Relaxed surfaces of CoBO3 (R-3c)

Miller indices refer to the conventional cell with roughly a = 4.5 Å, c = 13.7 Å. A slab's termination, or an adsorbate's site, needn't be the most stable one. Unless it was free, the lattice is the bulk crystal's, which may come from another functional.

A (10-14) slab (6 B, 6 Co and 18 O atoms), relaxed in r2SCAN:
30
Lattice="4.4484 0 0 0 6.8625 0 0 0 20.7062" pbc="T T F"
O 0.736 2.438 7.037
O 3.713 5.87 7.037
O 3.089 3.377 7.688
O 1.359 6.808 7.688
B 0.042 3.343 7.751
B 4.407 6.774 7.751
Co 2.177 1.668 7.879
Co 2.271 5.099 7.879
O 3.756 0.811 8.595
O 0.692 4.242 8.595
O 1.538 1.914 9.585
O 2.911 5.346 9.585
Co 0 1.095 10.353
B 2.24 2.811 10.353
O 3.6 2.811 10.353
Co 0 4.527 10.353
O 0.848 6.242 10.353
B 2.208 6.242 10.353
O 2.911 0.276 11.121
O 1.538 3.707 11.121
O 0.692 1.38 12.111
O 3.756 4.811 12.111
Co 2.271 0.523 12.827
Co 2.177 3.954 12.827
O 3.089 2.245 13.019
B 0.042 2.279 12.956
O 1.359 5.676 13.019
B 4.407 5.71 12.956
O 0.736 3.183 13.669
O 3.713 6.615 13.669

A (10-14) slab with H2O added as an adsorbate (12 B, 12 Co, 2 H and 37 O atoms), relaxed in r2SCAN with the first 36 atoms held:
63
Lattice="4.4484 6.8625 0 -4.4484 6.8625 0 0 0 20.7062" pbc="T T F"
O 0.736 2.438 5.787
O -0.736 5.87 5.787
O 3.713 5.87 5.787
O 0.736 9.301 5.787
O -1.359 3.377 6.438
O -3.089 6.808 6.438
O 1.359 6.808 6.438
O -1.359 10.239 6.438
B 0.042 3.343 6.501
B -0.042 6.774 6.501
B 0.042 10.205 6.501
B -0.042 13.636 6.501
Co -2.177 5.099 6.629
Co 2.271 5.099 6.629
Co -2.271 8.53 6.629
Co 2.177 8.53 6.629
O 0.692 4.242 7.345
O -0.692 7.673 7.345
O 3.756 7.673 7.345
O 0.692 11.104 7.345
O -1.538 5.346 8.335
O 2.911 5.346 8.335
O -2.911 8.777 8.335
O 1.538 8.777 8.335
Co 0 1.095 9.103
O -0.848 2.811 9.103
Co 0 4.527 9.103
O -3.6 6.242 9.103
B -2.24 6.242 9.103
O 0.848 6.242 9.103
B 2.208 6.242 9.103
Co 0 7.958 9.103
B -2.208 9.673 9.103
O -0.848 9.673 9.103
B 2.24 9.673 9.103
Co 0 11.389 9.103
O 1.544 3.704 9.881
O -1.535 7.134 9.872
O 2.914 7.138 9.87
O 1.535 10.568 9.875
O 0.689 1.373 10.859
O -0.693 4.81 10.869
O 0.704 8.238 10.854
O -0.679 11.687 10.866
Co -2.262 3.958 11.577
Co -2.175 7.391 11.572
Co 2.27 7.401 11.569
B 0.045 2.284 11.698
Co 2.202 3.961 11.658
B -0.042 5.714 11.71
O -1.346 9.089 11.744
B 0.044 9.118 11.698
B -0.025 12.605 11.671
O -1.363 2.251 11.756
O -3.081 5.687 11.768
O 1.354 5.699 11.773
O 0.712 3.169 12.439
O -0.74 6.621 12.422
O 3.725 6.63 12.423
O 0.737 10.013 12.445
H -0.621 10.713 13.359
O -1.534 11.092 13.429
H 3.043 5.197 13.492

A (10-14) slab with NH3 added as an adsorbate (12 B, 12 Co, 3 H, 1 N and 36 O atoms), relaxed in r2SCAN with the first 36 atoms held:
64
Lattice="4.4484 6.8625 0 -4.4484 6.8625 0 0 0 20.7062" pbc="T T F"
O 0.736 2.438 5.787
O -0.736 5.87 5.787
O 3.713 5.87 5.787
O 0.736 9.301 5.787
O -1.359 3.377 6.438
O -3.089 6.808 6.438
O 1.359 6.808 6.438
O -1.359 10.239 6.438
B 0.042 3.343 6.501
B -0.042 6.774 6.501
B 0.042 10.205 6.501
B -0.042 13.636 6.501
Co -2.177 5.099 6.629
Co 2.271 5.099 6.629
Co -2.271 8.53 6.629
Co 2.177 8.53 6.629
O 0.692 4.242 7.345
O -0.692 7.673 7.345
O 3.756 7.673 7.345
O 0.692 11.104 7.345
O -1.538 5.346 8.335
O 2.911 5.346 8.335
O -2.911 8.777 8.335
O 1.538 8.777 8.335
Co 0 1.095 9.103
O -0.848 2.811 9.103
Co 0 4.527 9.103
O -3.6 6.242 9.103
B -2.24 6.242 9.103
O 0.848 6.242 9.103
B 2.208 6.242 9.103
Co 0 7.958 9.103
B -2.208 9.673 9.103
O -0.848 9.673 9.103
B 2.24 9.673 9.103
Co 0 11.389 9.103
O 1.533 3.705 9.869
O -1.548 7.139 9.875
O 2.912 7.137 9.873
O 1.533 10.564 9.873
O 0.679 1.387 10.884
O -0.698 4.813 10.856
O 0.686 8.24 10.872
O -0.7 11.666 10.854
Co -2.275 3.956 11.573
Co 2.175 3.971 11.566
Co 2.258 7.387 11.573
B 0.028 2.308 11.687
B -0.047 5.709 11.699
O 1.359 5.683 11.747
Co -2.206 7.396 11.682
B 0.042 9.149 11.708
B -0.052 12.552 11.703
O -1.368 2.252 11.776
O -3.109 5.655 11.768
O -1.353 9.137 11.781
O 0.714 3.218 12.417
O 3.685 6.57 12.443
O 0.744 10.045 12.433
O -0.712 6.581 12.467
N -2.815 7.642 13.486
H -3.759 7.26 13.564
H -2.824 8.631 13.715
H -2.159 7.128 14.063

A (10-14) slab (12 B, 12 Co and 36 O atoms), relaxed in HSE06+D4 with the first 36 atoms held:
60
Lattice="4.4484 6.8625 0 -4.4484 6.8625 0 0 0 20.7062" pbc="T T F"
O 0.736 2.438 5.787
O -0.736 5.87 5.787
O 3.713 5.87 5.787
O 0.736 9.301 5.787
O -1.359 3.377 6.438
O -3.089 6.808 6.438
O 1.359 6.808 6.438
O -1.359 10.239 6.438
B 0.042 3.343 6.501
B -0.042 6.774 6.501
B 0.042 10.205 6.501
B -0.042 13.636 6.501
Co -2.177 5.099 6.629
Co 2.271 5.099 6.629
Co -2.271 8.53 6.629
Co 2.177 8.53 6.629
O 0.692 4.242 7.345
O -0.692 7.673 7.345
O 3.756 7.673 7.345
O 0.692 11.104 7.345
O -1.538 5.346 8.335
O 2.911 5.346 8.335
O -2.911 8.777 8.335
O 1.538 8.777 8.335
Co 0 1.095 9.103
O -0.848 2.811 9.103
Co 0 4.527 9.103
O -3.6 6.242 9.103
B -2.24 6.242 9.103
O 0.848 6.242 9.103
B 2.208 6.242 9.103
Co 0 7.958 9.103
B -2.208 9.673 9.103
O -0.848 9.673 9.103
B 2.24 9.673 9.103
Co 0 11.389 9.103
O 1.54 3.711 9.864
O -1.54 7.142 9.864
O 2.909 7.142 9.864
O 1.54 10.574 9.864
O 0.694 1.385 10.842
O -0.694 4.816 10.842
O 0.694 8.248 10.842
O -0.694 11.679 10.842
Co -2.271 3.965 11.558
Co 2.177 3.965 11.558
Co -2.177 7.396 11.558
Co 2.271 7.396 11.558
O -1.358 2.257 11.729
B 0.04 2.291 11.674
O -3.091 5.688 11.729
B -0.04 5.723 11.674
O 1.358 5.688 11.729
O -1.358 9.119 11.729
B 0.04 9.154 11.674
B -0.04 12.585 11.674
O 0.739 3.194 12.379
O -0.739 6.625 12.379
O 3.709 6.625 12.379
O 0.739 10.057 12.379

A (10-14) slab with H2O added as an adsorbate (12 B, 12 Co, 2 H and 37 O atoms), relaxed in HSE06+D4 with the first 36 atoms held:
63
Lattice="4.4484 6.8625 0 -4.4484 6.8625 0 0 0 20.7062" pbc="T T F"
O 0.736 2.438 5.787
O -0.736 5.87 5.787
O 3.713 5.87 5.787
O 0.736 9.301 5.787
O -1.359 3.377 6.438
O -3.089 6.808 6.438
O 1.359 6.808 6.438
O -1.359 10.239 6.438
B 0.042 3.343 6.501
B -0.042 6.774 6.501
B 0.042 10.205 6.501
B -0.042 13.636 6.501
Co -2.177 5.099 6.629
Co 2.271 5.099 6.629
Co -2.271 8.53 6.629
Co 2.177 8.53 6.629
O 0.692 4.242 7.345
O -0.692 7.673 7.345
O 3.756 7.673 7.345
O 0.692 11.104 7.345
O -1.538 5.346 8.335
O 2.911 5.346 8.335
O -2.911 8.777 8.335
O 1.538 8.777 8.335
Co 0 1.095 9.103
O -0.848 2.811 9.103
Co 0 4.527 9.103
O -3.6 6.242 9.103
B -2.24 6.242 9.103
O 0.848 6.242 9.103
B 2.208 6.242 9.103
Co 0 7.958 9.103
B -2.208 9.673 9.103
O -0.848 9.673 9.103
B 2.24 9.673 9.103
Co 0 11.389 9.103
O 1.543 3.708 9.868
O -1.537 7.139 9.864
O 2.91 7.142 9.864
O 1.538 10.57 9.87
O 0.69 1.378 10.842
O 0.705 8.243 10.836
O -0.68 11.692 10.842
O -0.696 4.816 10.851
Co 2.268 7.409 11.549
Co -2.263 3.967 11.558
Co 2.202 3.97 11.636
Co -2.175 7.402 11.553
B -0.026 12.613 11.639
O -1.364 2.262 11.716
B 0.043 2.297 11.668
O -3.084 5.695 11.732
B -0.04 5.728 11.68
O 1.353 5.712 11.734
O -1.345 9.097 11.71
B 0.041 9.129 11.668
O 0.714 3.181 12.398
O -0.744 6.631 12.385
O 3.718 6.637 12.383
O 0.74 10.025 12.405
H -0.622 10.72 13.329
O -1.526 11.111 13.391
H 3.057 5.213 13.452

A (10-14) slab with NH3 added as an adsorbate (12 B, 12 Co, 3 H, 1 N and 36 O atoms), relaxed in HSE06+D4 with the first 36 atoms held:
64
Lattice="4.4484 6.8625 0 -4.4484 6.8625 0 0 0 20.7062" pbc="T T F"
O 0.736 2.438 5.787
O -0.736 5.87 5.787
O 3.713 5.87 5.787
O 0.736 9.301 5.787
O -1.359 3.377 6.438
O -3.089 6.808 6.438
O 1.359 6.808 6.438
O -1.359 10.239 6.438
B 0.042 3.343 6.501
B -0.042 6.774 6.501
B 0.042 10.205 6.501
B -0.042 13.636 6.501
Co -2.177 5.099 6.629
Co 2.271 5.099 6.629
Co -2.271 8.53 6.629
Co 2.177 8.53 6.629
O 0.692 4.242 7.345
O -0.692 7.673 7.345
O 3.756 7.673 7.345
O 0.692 11.104 7.345
O -1.538 5.346 8.335
O 2.911 5.346 8.335
O -2.911 8.777 8.335
O 1.538 8.777 8.335
Co 0 1.095 9.103
O -0.848 2.811 9.103
Co 0 4.527 9.103
O -3.6 6.242 9.103
B -2.24 6.242 9.103
O 0.848 6.242 9.103
B 2.208 6.242 9.103
Co 0 7.958 9.103
B -2.208 9.673 9.103
O -0.848 9.673 9.103
B 2.24 9.673 9.103
Co 0 11.389 9.103
O 1.536 3.709 9.862
O -1.544 7.144 9.859
O 2.91 7.14 9.868
O 1.535 10.568 9.866
O -0.698 4.821 10.837
O -0.702 11.674 10.834
O 0.681 1.396 10.857
O 0.689 8.247 10.854
Co 2.177 3.982 11.543
B 0.028 2.32 11.649
Co -2.274 3.971 11.551
Co 2.259 7.399 11.553
O -1.366 2.265 11.738
O -3.11 5.666 11.727
B -0.044 5.725 11.669
O 1.359 5.695 11.708
Co -2.204 7.407 11.651
O -1.351 9.152 11.738
B 0.04 9.166 11.677
B -0.049 12.567 11.669
O 0.72 3.227 12.373
O -0.716 6.596 12.425
O 3.685 6.588 12.401
O 0.749 10.061 12.393
N -2.813 7.659 13.439
H -3.749 7.259 13.521
H -2.85 8.653 13.639
H -2.148 7.178 14.03
